Relaxed structures: C2/m HgCdO2(010) on I-42d CuPN2(110)

2 cells of HgCdO2(010) on 3 of CuPN2(110), with [001] along [1-10]; the film is strained by −0.8% and −3.1% in the plane and +3.6% along its normal. The learned potential PET-MAD placed the film on the substrate, for up to three pairs of terminations. DFT then relaxed up to 6 Å on each side of the interface, with the rest of the substrate held and the rest of the film rigid, and the same atoms of each slab alone.

The interface (26 Cd, 36 Cu, 26 Hg, 72 N, 52 O and 36 P atoms), relaxed in r2SCAN+rVV10:
248
Lattice="3.9928 4.8645 0 -10.8861 4.8645 0 0 0 56" pbc="T T F"
N -3.778 3.248 7.119
N 1.181 3.248 7.119
N -4.745 8.113 7.119
Cu -0.231 2.076 7.411
Cu -6.157 6.941 7.411
Cu -1.198 6.941 7.411
N -6.874 5.206 7.885
N -1.915 5.206 7.885
N 3.045 5.206 7.885
P -8.328 4.457 7.975
P -3.369 4.457 7.975
P 1.591 4.457 7.975
Cu -2.926 2.503 8.921
Cu 2.034 2.503 8.921
N -9.339 5.368 8.916
N -4.38 5.368 8.916
N 0.58 5.368 8.916
Cu -3.893 7.367 8.921
P -5.935 4.859 9.189
P -0.975 4.859 9.189
P 3.985 4.859 9.189
N -6.02 3.24 9.456
N -1.06 3.24 9.456
N -6.987 8.104 9.456
N -0.592 0.812 10.511
N -6.518 5.677 10.511
N -1.558 5.677 10.511
Cu -8.41 4.848 10.734
Cu -3.45 4.848 10.734
Cu 1.509 4.848 10.734
P -5.441 2.437 10.751
P -0.482 2.437 10.751
P -6.408 7.302 10.751
N -3.859 2.829 10.984
N 1.1 2.829 10.984
N -4.826 7.694 10.984
N -6.345 2.841 12.071
N -1.385 2.841 12.071
N -7.312 7.706 12.071
Cu 0 0 12.305
P -2.963 2.432 12.305
P 1.996 2.432 12.305
Cu -5.927 4.864 12.305
Cu -0.967 4.864 12.305
P -3.93 7.297 12.305
N -8.978 5.678 12.571
N -4.018 5.678 12.571
N 0.941 5.678 12.571
N -3.535 3.246 13.612
N 1.425 3.246 13.612
N -4.502 8.111 13.612
Cu -5.443 2.432 13.878
Cu -0.483 2.432 13.878
P -8.406 4.864 13.878
P -3.447 4.864 13.878
P 1.513 4.864 13.878
Cu -6.41 7.297 13.878
N -6.836 5.267 14.144
N -1.877 5.267 14.144
N 3.083 5.267 14.144
N -9.316 5.267 15.185
N -4.356 5.267 15.185
N 0.603 5.267 15.185
P 0 0 15.451
Cu -2.963 2.432 15.451
Cu 1.996 2.432 15.451
P -5.927 4.864 15.451
P -0.967 4.864 15.451
Cu -3.93 7.297 15.451
N -6.015 3.246 15.718
N -1.055 3.246 15.718
N -6.982 8.111 15.718
N -0.572 0.814 16.758
N -6.498 5.678 16.758
N -1.539 5.678 16.758
P -5.443 2.432 17.025
P -0.483 2.432 17.025
Cu -8.406 4.864 17.025
Cu -3.447 4.864 17.025
Cu 1.513 4.864 17.025
P -6.41 7.297 17.025
N -3.873 2.834 17.291
N 1.087 2.834 17.291
N -4.84 7.699 17.291
N -1.393 2.834 18.332
N -7.32 7.699 18.332
N -2.36 7.699 18.332
Cu 0 0 18.598
P -2.963 2.432 18.598
P 1.996 2.432 18.598
Cu -5.927 4.864 18.598
Cu -0.967 4.864 18.598
P -3.93 7.297 18.598
N -8.978 5.678 18.864
N -4.018 5.678 18.864
N 0.941 5.678 18.864
N -3.535 3.246 19.905
N 1.425 3.246 19.905
N -4.502 8.111 19.905
Cu -5.439 2.43 20.148
Cu -0.476 2.442 20.181
P -8.411 4.873 20.178
P -3.438 4.867 20.171
P 1.529 4.864 20.17
Cu -6.415 7.325 20.181
N -0.898 0.42 20.432
N -6.836 5.284 20.402
N -1.857 5.253 20.424
N -9.313 5.268 21.5
N -4.348 5.266 21.48
N 0.638 5.267 21.499
Cu -2.897 2.408 21.735
P -5.943 4.888 21.729
P -0.944 4.87 21.744
Cu -3.923 7.278 21.715
P -0.004 0.011 21.76
Cu 1.955 2.403 21.808
N -6.027 3.255 21.944
N -1.017 3.248 22.035
N -7.058 8.124 21.999
N -6.523 5.689 23.009
N -1.509 5.689 23.026
N -0.574 0.814 23.078
P -5.485 2.456 23.283
P -6.477 7.279 23.302
P -0.441 2.427 23.367
Cu -3.458 4.931 23.425
Cu -8.338 4.932 23.493
Cu 1.522 4.935 23.539
N -4.92 7.818 23.512
N -3.928 2.967 23.56
N 1.093 2.899 23.729
P -3.849 6.906 24.346
P -2.917 2.06 24.467
N -2.431 7.65 24.548
N -1.461 2.793 24.639
N -7.297 7.69 24.662
P -8.841 7.182 25.022
Cu -0.815 4.575 25.151
N -4.231 5.681 25.183
Cu -6.333 9.28 25.177
N -8.91 5.613 25.298
N 0.576 5.816 25.455
Cu -5.263 4.596 26.187
O 1.639 3.028 26.346
Hg 2.474 4.811 26.894
Cd -7.81 5.432 27.232
Hg -2.77 6.716 27.435
O -6.308 3.789 27.479
O -0.761 1.624 27.566
Cd -2.055 3.278 27.601
O -3.418 4.865 27.651
O -6.526 6.213 28.93
Hg -5.828 8.05 28.948
O -9.051 5.002 29.06
O -3.553 2.648 29.223
Cd -4.966 4.455 29.225
Cd 0.461 1.886 29.318
Hg -0.12 5.646 29.282
O -0.716 3.785 29.376
Cd -7.686 5.596 30.912
O 1.831 2.5 30.953
Cd -2.254 3.226 30.985
O -6.293 3.854 30.953
Hg 2.464 4.358 30.994
O -3.669 5.048 31.004
Hg -2.992 6.882 30.961
O -0.901 1.345 31.052
Cd 0.469 1.981 32.749
O -3.498 2.577 32.75
O -1.007 3.817 32.748
Cd -4.974 4.413 32.749
O -8.941 5.009 32.75
O -6.45 6.249 32.748
Hg -0.255 5.629 32.75
Hg -5.699 8.061 32.75
O -0.777 1.36 34.544
O 1.714 2.601 34.542
Cd -2.253 3.197 34.544
O -6.22 3.793 34.544
Hg 2.466 4.412 34.545
O -3.729 5.033 34.542
Cd -7.696 5.629 34.544
Hg -2.977 6.845 34.545
Cd 0.469 1.981 36.339
O -3.498 2.577 36.339
O -1.007 3.817 36.337
Cd -4.974 4.413 36.339
O -8.941 5.009 36.339
Hg -0.255 5.629 36.34
O -6.45 6.249 36.337
Hg -5.699 8.061 36.34
O -0.777 1.36 38.134
O 1.714 2.601 38.132
Cd -2.253 3.197 38.133
O -6.22 3.793 38.134
Hg 2.466 4.412 38.134
O -3.729 5.033 38.132
Cd -7.696 5.629 38.133
Hg -2.977 6.845 38.134
Cd 0.469 1.981 39.928
O -3.498 2.577 39.928
O -1.007 3.817 39.926
Cd -4.974 4.413 39.928
O -8.941 5.009 39.928
Hg -0.255 5.629 39.929
O -6.45 6.249 39.926
Hg -5.699 8.061 39.929
O -0.777 1.36 41.723
O 1.714 2.601 41.721
Cd -2.253 3.197 41.723
O -6.22 3.793 41.723
Hg 2.466 4.412 41.724
O -3.729 5.033 41.721
Cd -7.696 5.629 41.723
Hg -2.977 6.845 41.724
Cd 0.469 1.981 43.517
O -3.498 2.577 43.518
O -1.007 3.817 43.516
Cd -4.974 4.413 43.517
O -8.941 5.009 43.518
Hg -0.255 5.629 43.518
O -6.45 6.249 43.516
Hg -5.699 8.061 43.518
O -0.851 1.388 45.306
O 1.792 2.58 45.297
Cd -2.252 3.199 45.288
O -6.294 3.82 45.306
Hg 2.467 4.416 45.291
O -3.651 5.012 45.297
Cd -7.695 5.631 45.288
Hg -2.976 6.848 45.291
O -3.653 2.626 47.016
O -0.847 3.782 47.007
O -9.096 5.059 47.016
Hg -0.253 5.636 47.015
O -6.29 6.215 47.007
Hg -5.696 8.069 47.015
Cd 0.471 1.988 47.163
Cd -4.972 4.42 47.163
Cd -2.248 3.21 48.662
Cd -7.691 5.642 48.662
O -1.043 1.471 48.845
O 1.991 2.518 48.834
O -6.486 3.904 48.845
O -3.452 4.95 48.834
Hg 2.472 4.427 48.859
Hg -2.971 6.859 48.859

The strained slab of C2/m HgCdO2(010) alone (26 Cd, 26 Hg and 52 O atoms), relaxed in r2SCAN+rVV10:
104
Lattice="3.9928 4.8645 0 -10.8861 4.8645 0 0 0 34.56" pbc="T T F"
O -1.085 1.447 6.578
O 1.952 2.491 6.577
O -6.528 3.88 6.578
Hg 2.429 4.402 6.571
O -3.491 4.924 6.577
Hg -3.014 6.834 6.571
Cd -2.288 3.186 6.739
Cd -7.731 5.618 6.739
Cd 0.433 1.969 8.268
Cd -5.01 4.401 8.268
O -3.687 2.609 8.393
O -0.889 3.761 8.394
O -9.13 5.041 8.393
Hg -0.291 5.617 8.398
O -6.332 6.194 8.394
Hg -5.734 8.05 8.399
O -0.888 1.375 10.111
O 1.755 2.56 10.11
Cd -2.288 3.184 10.129
O -6.331 3.808 10.111
Hg 2.43 4.4 10.123
O -3.688 4.993 10.11
Cd -7.732 5.616 10.129
Hg -3.013 6.832 10.123
Cd 0.433 1.968 11.897
O -3.534 2.564 11.897
O -1.043 3.804 11.895
Cd -5.01 4.4 11.897
O -8.977 4.996 11.897
Hg -0.291 5.616 11.898
O -6.486 6.237 11.895
Hg -5.734 8.048 11.898
O -0.812 1.348 13.692
O 1.679 2.588 13.69
Cd -2.288 3.184 13.691
O -6.255 3.78 13.692
Hg 2.43 4.4 13.692
O -3.764 5.021 13.69
Cd -7.731 5.617 13.691
Hg -3.012 6.832 13.692
Cd 0.433 1.968 15.486
O -3.534 2.564 15.487
O -1.043 3.804 15.484
Cd -5.01 4.4 15.486
O -8.977 4.996 15.487
Hg -0.291 5.616 15.487
O -6.486 6.237 15.484
Hg -5.734 8.048 15.487
O -0.812 1.348 17.281
O 1.679 2.588 17.279
Cd -2.288 3.184 17.281
O -6.255 3.78 17.281
Hg 2.43 4.4 17.282
O -3.764 5.021 17.279
Cd -7.731 5.617 17.281
Hg -3.012 6.832 17.282
Cd 0.433 1.968 19.076
O -3.534 2.564 19.076
O -1.043 3.804 19.074
Cd -5.01 4.4 19.076
O -8.977 4.996 19.076
Hg -0.291 5.616 19.077
O -6.486 6.237 19.074
Hg -5.734 8.048 19.077
O -0.812 1.348 20.871
O 1.679 2.588 20.869
Cd -2.288 3.184 20.87
O -6.255 3.78 20.871
Hg 2.43 4.4 20.871
O -3.764 5.021 20.869
Cd -7.731 5.617 20.87
Hg -3.012 6.832 20.871
Cd 0.433 1.968 22.665
O -3.534 2.564 22.666
O -1.043 3.804 22.663
Cd -5.01 4.4 22.665
O -8.977 4.996 22.666
Hg -0.291 5.616 22.666
O -6.486 6.237 22.663
Hg -5.734 8.048 22.666
O 1.756 2.567 24.445
Cd -2.288 3.187 24.435
Hg 2.432 4.403 24.438
O -3.686 4.999 24.445
Cd -7.731 5.619 24.435
Hg -3.012 6.836 24.438
O -0.887 1.375 24.453
O -6.33 3.808 24.453
O -3.688 2.614 26.163
O -0.882 3.77 26.155
O -9.131 5.046 26.163
Hg -0.288 5.624 26.163
O -6.325 6.202 26.155
Hg -5.731 8.056 26.163
Cd 0.436 1.976 26.31
Cd -5.007 4.408 26.31
Cd -2.283 3.197 27.81
Cd -7.726 5.63 27.81
O -1.078 1.459 27.992
O 1.955 2.505 27.981
O -6.521 3.891 27.992
Hg 2.436 4.415 28.007
O -3.488 4.938 27.981
Hg -3.007 6.847 28.007
